Relaxed structures from a DFT study of Pb on Si's site at the 90° Shockley partial in Si (Fd-3m)

They can include metastable forms and reference structures, such as a clean host or a free molecule. Learned potentials proposed many of the starting structures, and made any amorphous part.

The defect in the dipole's cell (PbSi575), relaxed in r2SCAN:
576
Lattice="18.8602 -18.9094 0.0129 21.0645 18.9094 -0.0214 0 0 15.3992" pbc="T T T"
Si 19.65 -16.151 0.016
Si 21.836 -15.348 0.019
Si 15.075 -12.99 0.011
Si 21.741 -12.99 0.013
Si 17.297 -12.198 0.016
Si 23.925 -12.161 0.012
Si 17.266 -9.832 0.012
Si 23.9 -9.819 0.008
Si 19.49 -9.05 0.01
Si 19.519 -6.69 0.011
Si 26.127 -6.7 0.001
Si 8.258 -5.878 0.008
Si 15.071 -5.89 0.004
Si 21.746 -5.903 0.007
Si 28.34 -5.933 0.023
Si 28.384 -3.588 0.032
Si 15.168 -3.525 0.003
Si 21.847 -3.544 0.008
Si 3.682 -2.758 0.019
Si 17.441 -2.754 0.004
Si 24.08 -2.757 -0.001
Si 17.736 -0.405 0.013
Si 1.087 0.395 0.028
Si 19.974 0.398 -0.005
Si 20.254 2.748 0.006
Si 7.344 2.792 0.001
Si 13.744 2.896 0.017
Si 29.273 3.431 0.015
Si 22.502 3.543 0.005
Si 15.952 3.606 0.007
Si 29.357 5.834 0.023
Si 16.015 5.941 0.01
Si 22.615 5.901 0.004
Si 18.226 6.71 0.003
Si 24.859 6.677 0.006
Si 24.892 9.044 0.003
Si 11.644 9.063 -0.008
Si 18.249 9.056 0.006
Si 13.849 9.826 0.026
Si 20.457 9.846 -0.002
Si 27.127 9.83 0.013
Si 20.424 12.2 -0.005
Si 27.103 12.206 0
Si 16.021 12.942 -0.009
Si 22.632 12.993 -0.006
Si 22.54 15.351 -0.009
Si 18.116 16.115 -0.014
Si 3.352 -0.398 0.08
Si 7.632 0.43 0.071
Si 13.827 12.158 0.06
Si 30.599 -2.851 0.161
Si 13.348 0.614 0.263
Si 31.137 -0.604 0.669
Si 11.136 0.618 1.254
Si 33.352 -0.585 1.662
Si 11.719 -3.421 1.805
Si 10.58 2.869 1.76
Si 16.334 -16.156 1.941
Si 18.532 -15.348 1.943
Si 18.424 -12.991 1.938
Si 25.027 -12.958 1.922
Si 13.922 -12.208 1.938
Si 20.631 -12.2 1.936
Si 13.912 -9.828 1.929
Si 20.596 -9.844 1.933
Si 27.188 -9.818 1.907
Si 29.406 -9.094 1.927
Si 9.428 -9.031 1.942
Si 16.147 -9.04 1.939
Si 22.804 -9.047 1.934
Si 29.402 -6.774 1.934
Si 16.174 -6.67 1.941
Si 22.828 -6.698 1.932
Si 9.433 -6.629 1.93
Si 18.419 -5.898 1.937
Si 25.041 -5.921 1.926
Si 11.687 -5.819 1.869
Si 25.121 -3.574 1.928
Si 4.835 -3.534 1.948
Si 18.519 -3.537 1.94
Si 33.752 -2.884 1.93
Si 14.057 -2.698 1.908
Si 20.769 -2.749 1.931
Si 27.561 -0.467 1.882
Si 21.042 -0.399 1.914
Si 23.312 0.389 1.865
Si 37.712 0.392 1.912
Si 23.611 2.738 1.919
Si 4.082 2.761 1.933
Si 16.964 2.756 1.937
Pb 32.689 3.351 1.914
Si 19.19 3.546 1.934
Si 25.903 3.489 1.916
Si 6.231 3.609 1.905
Si 12.713 3.732 1.922
Si 19.296 5.901 1.929
Si 25.983 5.866 1.921
Si 12.736 6.039 1.931
Si 32.717 6.002 1.919
Si 14.95 6.74 1.935
Si 21.52 6.696 1.928
Si 8.344 6.769 1.862
Si 28.266 9.033 1.937
Si 14.954 9.067 1.946
Si 21.556 9.055 1.927
Si 17.154 9.847 1.93
Si 23.781 9.845 1.926
Si 17.119 12.189 1.928
Si 23.756 12.209 1.923
Si 19.313 12.98 1.923
Si 25.979 13.009 1.926
Si 19.219 15.327 1.915
Si 21.401 16.14 1.915
Si 21.086 18.499 1.924
Si 31.595 -6.008 2.022
Si 27.333 -2.813 1.958
Si 7.057 -2.703 1.956
Si 14.529 -0.371 2.009
Si 4.482 0.414 2
Si 16.746 0.402 1.961
Si 30.138 2.574 2.033
Si 28.244 6.633 1.96
Si 31.579 -3.683 2.093
Si 6.794 -0.337 2.106
Si 29.742 0.274 2.32
Si 11.234 -0.34 3.461
Si 34.289 0.299 3.705
Si 9.471 3.685 3.694
Si 26.089 -9.072 3.84
Si 12.777 -9.021 3.849
Si 12.793 -6.623 3.826
Si 10.659 -2.646 3.753
Si 24.281 -0.409 3.828
Si 36.59 -0.438 3.793
Si 1.107 0.402 3.845
Si 26.497 0.362 3.783
Si 13.685 2.784 3.827
Si 22.516 3.539 3.846
Si 22.626 5.903 3.848
Si 9.452 6.01 3.764
Si 24.873 6.682 3.845
Si 24.91 9.059 3.846
Si 20.416 12.19 3.849
Si 27.146 12.254 3.847
Si 22.622 12.983 3.846
Si 22.522 15.339 3.841
Si 18.12 16.129 3.841
Si 19.656 -16.148 3.869
Si 21.84 -15.342 3.869
Si 15.067 -13.006 3.86
Si 21.737 -12.992 3.862
Si 17.292 -12.211 3.861
Si 23.928 -12.194 3.857
Si 23.89 -9.852 3.855
Si 10.537 -9.836 3.881
Si 17.266 -9.845 3.859
Si 19.49 -9.059 3.859
Si 19.52 -6.699 3.857
Si 26.09 -6.746 3.851
Si 28.305 -6.045 3.856
Si 15.055 -5.864 3.864
Si 21.744 -5.906 3.857
Si 8.321 -5.798 3.864
Si 28.324 -3.739 3.866
Si 21.843 -3.551 3.853
Si 34.82 -3.611 3.88
Si 15.127 -3.488 3.87
Si 8.31 -3.384 3.854
Si 3.657 -2.767 3.864
Si 24.068 -2.764 3.85
Si 17.42 -2.74 3.867
Si 3.338 -0.406 3.869
Si 17.721 -0.392 3.922
Si 13.43 0.427 3.901
Si 19.991 0.396 3.873
Si 20.266 2.748 3.855
Si 26.941 2.697 3.898
Si 7.299 2.894 3.856
Si 36.264 3.535 3.86
Si 15.901 3.555 3.857
Si 29.351 5.825 3.913
Si 15.992 5.907 3.859
Si 18.208 6.688 3.853
Si 31.594 6.683 3.877
Si 11.643 6.775 3.852
Si 18.238 9.038 3.85
Si 11.639 9.094 3.859
Si 13.857 9.817 3.878
Si 20.447 9.835 3.852
Si 27.149 9.861 3.855
Si 13.842 12.139 3.911
Si 16.02 12.956 3.861
Si 30.46 -2.88 4.03
Si 34.102 2.638 3.988
Si 29.262 3.423 4.011
Si 7.706 0.604 4.123
Si 29.892 -0.635 4.538
Si 9.909 0.61 5.123
Si 27.681 -0.623 5.528
Si 10.447 2.853 5.626
Si 11.71 -3.43 5.739
Si 33.413 -0.455 5.722
Si 37.711 0.393 5.709
Si 8.358 6.748 5.714
Si 21.113 18.507 5.746
Si 16.342 -16.153 5.802
Si 18.54 -15.354 5.804
Si 18.419 -12.996 5.79
Si 25.025 -12.944 5.795
Si 13.944 -12.204 5.785
Si 20.627 -12.205 5.789
Si 20.59 -9.851 5.786
Si 13.916 -9.827 5.77
Si 27.194 -9.829 5.76
Si 22.797 -9.06 5.78
Si 29.399 -9.067 5.795
Si 9.421 -9.023 5.801
Si 16.152 -9.046 5.781
Si 16.18 -6.679 5.778
Si 22.815 -6.715 5.782
Si 29.395 -6.747 5.804
Si 9.429 -6.629 5.792
Si 31.6 -6.009 5.846
Si 18.424 -5.905 5.781
Si 25.025 -5.947 5.776
Si 11.68 -5.826 5.764
Si 4.82 -3.551 5.78
Si 25.083 -3.613 5.779
Si 18.529 -3.547 5.78
Si 27.292 -2.905 5.771
Si 20.778 -2.753 5.781
Si 33.703 -2.812 5.79
Si 7.027 -2.706 5.771
Si 14.017 -2.692 5.818
Si 21.056 -0.403 5.793
Si 4.321 0.408 5.821
Si 16.586 0.408 5.846
Si 23.293 0.4 5.776
Si 4.085 2.773 5.782
Si 16.951 2.75 5.785
Si 23.578 2.751 5.789
Si 19.185 3.539 5.777
Si 25.842 3.527 5.796
Si 32.868 3.503 5.823
Si 6.241 3.631 5.799
Si 12.659 3.586 5.753
Si 12.704 5.93 5.762
Si 19.294 5.898 5.777
Si 25.967 5.893 5.782
Si 32.789 5.882 5.772
Si 14.916 6.696 5.784
Si 21.522 6.687 5.774
Si 28.226 6.665 5.81
Si 14.937 9.036 5.8
Si 21.556 9.046 5.774
Si 28.256 9.053 5.788
Si 17.145 9.816 5.776
Si 23.781 9.833 5.772
Si 17.122 12.157 5.772
Si 23.752 12.198 5.768
Si 19.308 12.981 5.773
Si 25.972 12.994 5.77
Si 19.222 15.336 5.77
Si 21.408 16.143 5.768
Si 31.576 -3.689 5.901
Si 6.529 -0.372 5.883
Si 14.264 -0.332 5.947
Si 30.637 2.671 5.884
Si 31.229 0.363 6.168
Si 9.815 -0.37 7.308
Si 26.769 0.329 7.542
Si 10.408 -2.678 7.596
Si 24.447 -0.412 7.641
Si 34.518 0.368 7.6
Si 9.469 3.678 7.586
Si 9.444 6 7.641
Si 19.663 -16.149 7.725
Si 21.846 -15.346 7.723
Si 15.076 -12.997 7.715
Si 21.744 -12.989 7.713
Si 17.297 -12.202 7.716
Si 23.927 -12.159 7.712
Si 10.548 -9.861 7.715
Si 17.263 -9.836 7.712
Si 23.901 -9.818 7.708
Si 12.785 -9.05 7.697
Si 19.489 -9.052 7.711
Si 26.108 -9.038 7.686
Si 12.813 -6.665 7.675
Si 19.519 -6.691 7.711
Si 26.127 -6.699 7.701
Si 8.256 -5.873 7.714
Si 15.069 -5.895 7.705
Si 21.746 -5.902 7.708
Si 28.34 -5.934 7.724
Si 28.383 -3.589 7.732
Si 34.811 -3.642 7.688
Si 8.184 -3.502 7.7
Si 15.166 -3.529 7.704
Si 21.85 -3.543 7.709
Si 3.682 -2.757 7.72
Si 17.439 -2.756 7.705
Si 24.084 -2.755 7.702
Si 17.734 -0.407 7.714
Si 36.729 -0.413 7.662
Si 1.091 0.396 7.731
Si 19.971 0.397 7.697
Si 20.249 2.747 7.709
Si 27.019 2.69 7.666
Si 34.019 2.704 7.735
Si 7.346 2.793 7.699
Si 13.742 2.896 7.716
Si 29.332 3.428 7.742
Si 22.495 3.543 7.712
Si 36.233 3.547 7.705
Si 15.95 3.606 7.706
Si 29.363 5.827 7.719
Si 16.014 5.941 7.709
Si 22.614 5.901 7.705
Si 31.61 6.644 7.696
Si 11.648 6.741 7.683
Si 18.225 6.71 7.702
Si 24.859 6.678 7.708
Si 24.891 9.045 7.704
Si 11.644 9.062 7.691
Si 18.248 9.056 7.704
Si 13.85 9.824 7.726
Si 20.456 9.846 7.699
Si 27.126 9.829 7.715
Si 20.424 12.201 7.697
Si 27.103 12.206 7.701
Si 16.023 12.934 7.691
Si 22.632 12.993 7.695
Si 22.539 15.352 7.693
Si 18.106 16.131 7.688
Si 3.355 -0.398 7.781
Si 7.633 0.431 7.77
Si 13.827 12.156 7.76
Si 30.597 -2.858 7.858
Si 13.348 0.614 7.962
Si 31.136 -0.613 8.359
Si 11.135 0.619 8.954
Si 33.342 -0.611 9.358
Si 11.718 -3.422 9.505
Si 10.58 2.869 9.459
Si 16.334 -16.146 9.641
Si 18.535 -15.345 9.643
Si 18.429 -12.988 9.638
Si 25.029 -12.957 9.622
Si 13.899 -12.256 9.637
Si 20.635 -12.196 9.636
Si 13.893 -9.862 9.629
Si 20.6 -9.841 9.633
Si 27.189 -9.818 9.607
Si 16.133 -9.062 9.639
Si 29.406 -9.095 9.627
Si 9.43 -9.039 9.642
Si 22.807 -9.041 9.634
Si 29.401 -6.777 9.634
Si 16.166 -6.686 9.641
Si 22.834 -6.691 9.632
Si 9.434 -6.633 9.629
Si 18.413 -5.907 9.637
Si 25.05 -5.91 9.626
Si 11.686 -5.821 9.568
Si 25.139 -3.558 9.628
Si 4.835 -3.534 9.648
Si 18.516 -3.543 9.64
Si 33.748 -2.901 9.628
Si 20.767 -2.752 9.631
Si 14.055 -2.7 9.608
Si 21.042 -0.401 9.613
Si 27.61 -0.43 9.585
Si 23.313 0.388 9.564
Si 37.713 0.401 9.613
Si 23.615 2.738 9.618
Si 4.093 2.763 9.633
Si 16.959 2.756 9.637
Si 32.733 3.386 9.626
Si 19.182 3.547 9.633
Si 25.911 3.488 9.615
Si 6.24 3.611 9.604
Si 12.712 3.732 9.621
Si 32.721 5.802 9.619
Si 19.294 5.902 9.629
Si 25.988 5.865 9.621
Si 12.735 6.038 9.631
Si 14.95 6.739 9.635
Si 21.518 6.697 9.628
Si 8.346 6.77 9.562
Si 28.267 9.028 9.637
Si 14.954 9.066 9.647
Si 21.554 9.055 9.626
Si 17.154 9.844 9.629
Si 23.779 9.846 9.625
Si 17.12 12.185 9.627
Si 23.756 12.21 9.623
Si 19.311 12.986 9.622
Si 25.978 13.009 9.626
Si 19.213 15.337 9.614
Si 21.398 16.142 9.615
Si 21.086 18.501 9.625
Si 31.593 -6.012 9.722
Si 27.356 -2.787 9.658
Si 7.056 -2.699 9.655
Si 14.527 -0.372 9.709
Si 4.487 0.415 9.699
Si 16.743 0.402 9.661
Si 30.382 2.644 9.73
Si 28.251 6.627 9.659
Si 31.574 -3.688 9.792
Si 6.797 -0.335 9.806
Si 29.809 0.336 10.022
Si 11.233 -0.339 11.161
Si 34.252 0.332 11.373
Si 9.473 3.686 11.395
Si 26.091 -9.069 11.539
Si 12.776 -9.029 11.545
Si 12.791 -6.629 11.523
Si 24.073 -2.76 11.548
Si 10.658 -2.645 11.452
Si 24.29 -0.406 11.523
Si 36.569 -0.419 11.483
Si 1.113 0.403 11.542
Si 26.509 0.368 11.476
Si 33.989 2.702 11.502
Si 13.683 2.784 11.528
Si 22.51 3.539 11.538
Si 36.218 3.53 11.533
Si 22.625 5.903 11.546
Si 9.452 6.01 11.464
Si 24.873 6.683 11.541
Si 24.909 9.059 11.543
Si 20.415 12.19 11.546
Si 27.146 12.254 11.545
Si 22.621 12.983 11.545
Si 22.522 15.34 11.539
Si 18.109 16.143 11.538
Si 19.671 -16.146 11.559
Si 21.85 -15.339 11.564
Si 15.069 -13.013 11.556
Si 21.74 -12.99 11.561
Si 17.292 -12.214 11.56
Si 23.931 -12.192 11.557
Si 10.546 -9.867 11.562
Si 17.264 -9.848 11.558
Si 23.893 -9.849 11.555
Si 19.489 -9.06 11.557
Si 19.521 -6.7 11.556
Si 26.093 -6.742 11.55
Si 28.308 -6.041 11.554
Si 15.053 -5.869 11.563
Si 21.745 -5.905 11.555
Si 8.319 -5.793 11.558
Si 28.329 -3.734 11.564
Si 21.847 -3.55 11.551
Si 34.82 -3.62 11.575
Si 15.126 -3.492 11.569
Si 8.309 -3.381 11.551
Si 3.657 -2.767 11.563
Si 17.418 -2.743 11.566
Si 3.342 -0.406 11.567
Si 17.719 -0.393 11.621
Si 13.429 0.427 11.6
Si 19.989 0.396 11.57
Si 20.262 2.748 11.551
Si 26.98 2.696 11.577
Si 7.301 2.895 11.557
Si 15.898 3.555 11.558
Si 29.357 5.82 11.616
Si 15.992 5.907 11.56
Si 31.609 6.635 11.555
Si 18.207 6.688 11.553
Si 11.644 6.774 11.552
Si 18.237 9.037 11.551
Si 11.639 9.093 11.559
Si 13.857 9.816 11.579
Si 20.446 9.835 11.551
Si 27.148 9.861 11.552
Si 13.841 12.138 11.611
Si 16.022 12.949 11.56
Si 30.463 -2.871 11.727
Si 29.323 3.419 11.681
Si 7.707 0.605 11.823
Si 29.905 -0.62 12.234
Si 9.909 0.61 12.824
Si 27.688 -0.617 13.222
Si 10.448 2.853 13.328
Si 11.709 -3.43 13.437
Si 33.409 -0.46 13.396
Si 37.711 0.392 13.398
Si 32.869 3.505 13.442
Si 8.358 6.749 13.414
Si 21.113 18.507 13.437
Si 16.344 -16.153 13.467
Si 18.541 -15.353 13.478
Si 18.42 -12.995 13.487
Si 25.025 -12.943 13.496
Si 13.945 -12.203 13.479
Si 20.627 -12.205 13.487
Si 13.916 -9.826 13.469
Si 20.59 -9.85 13.485
Si 27.194 -9.829 13.459
Si 22.798 -9.059 13.479
Si 29.399 -9.067 13.494
Si 9.42 -9.023 13.475
Si 16.152 -9.046 13.48
Si 16.18 -6.679 13.477
Si 22.817 -6.713 13.481
Si 29.395 -6.746 13.502
Si 9.429 -6.629 13.478
Si 31.599 -6.007 13.545
Si 18.425 -5.905 13.48
Si 25.027 -5.944 13.475
Si 11.68 -5.825 13.46
Si 4.82 -3.551 13.479
Si 25.087 -3.61 13.478
Si 18.529 -3.546 13.478
Si 27.297 -2.9 13.469
Si 20.778 -2.752 13.477
Si 33.7 -2.815 13.476
Si 7.028 -2.706 13.469
Si 14.017 -2.692 13.517
Si 21.056 -0.403 13.488
Si 4.321 0.408 13.52
Si 16.586 0.408 13.545
Si 23.293 0.4 13.468
Si 4.086 2.773 13.482
Si 16.951 2.75 13.484
Si 23.578 2.751 13.472
Si 19.185 3.539 13.476
Si 25.844 3.527 13.465
Si 6.241 3.631 13.5
Si 12.659 3.586 13.455
Si 12.704 5.93 13.463
Si 19.294 5.898 13.476
Si 25.967 5.893 13.477
Si 32.79 5.884 13.475
Si 14.916 6.697 13.485
Si 21.522 6.687 13.472
Si 28.225 6.665 13.507
Si 14.937 9.036 13.5
Si 21.556 9.046 13.472
Si 28.256 9.053 13.484
Si 17.145 9.816 13.477
Si 23.781 9.832 13.471
Si 17.121 12.157 13.474
Si 23.752 12.197 13.467
Si 19.309 12.981 13.468
Si 25.972 12.994 13.469
Si 19.222 15.335 13.46
Si 21.408 16.143 13.464
Si 31.573 -3.686 13.6
Si 6.529 -0.372 13.582
Si 14.264 -0.332 13.646
Si 30.64 2.674 13.592
Si 31.232 0.365 13.879
Si 9.815 -0.371 15.008
Si 26.758 0.325 15.234
Si 34.14 2.641 15.24
Si 10.408 -2.679 15.295
Si 24.439 -0.414 15.336
Si 34.547 0.317 15.264
Si 26.981 2.692 15.345
Si 9.467 3.678 15.287
Si 9.443 6 15.341
Si 10.538 -9.828 15.396
Si 12.786 -9.042 15.394
Si 26.107 -9.039 15.385
Si 12.815 -6.659 15.372
Si 34.809 -3.632 15.385
Si 8.184 -3.506 15.397
Si 36.752 -0.437 15.352
Si 36.285 3.555 15.377
Si 11.647 6.742 15.383
Si 31.595 6.693 15.373
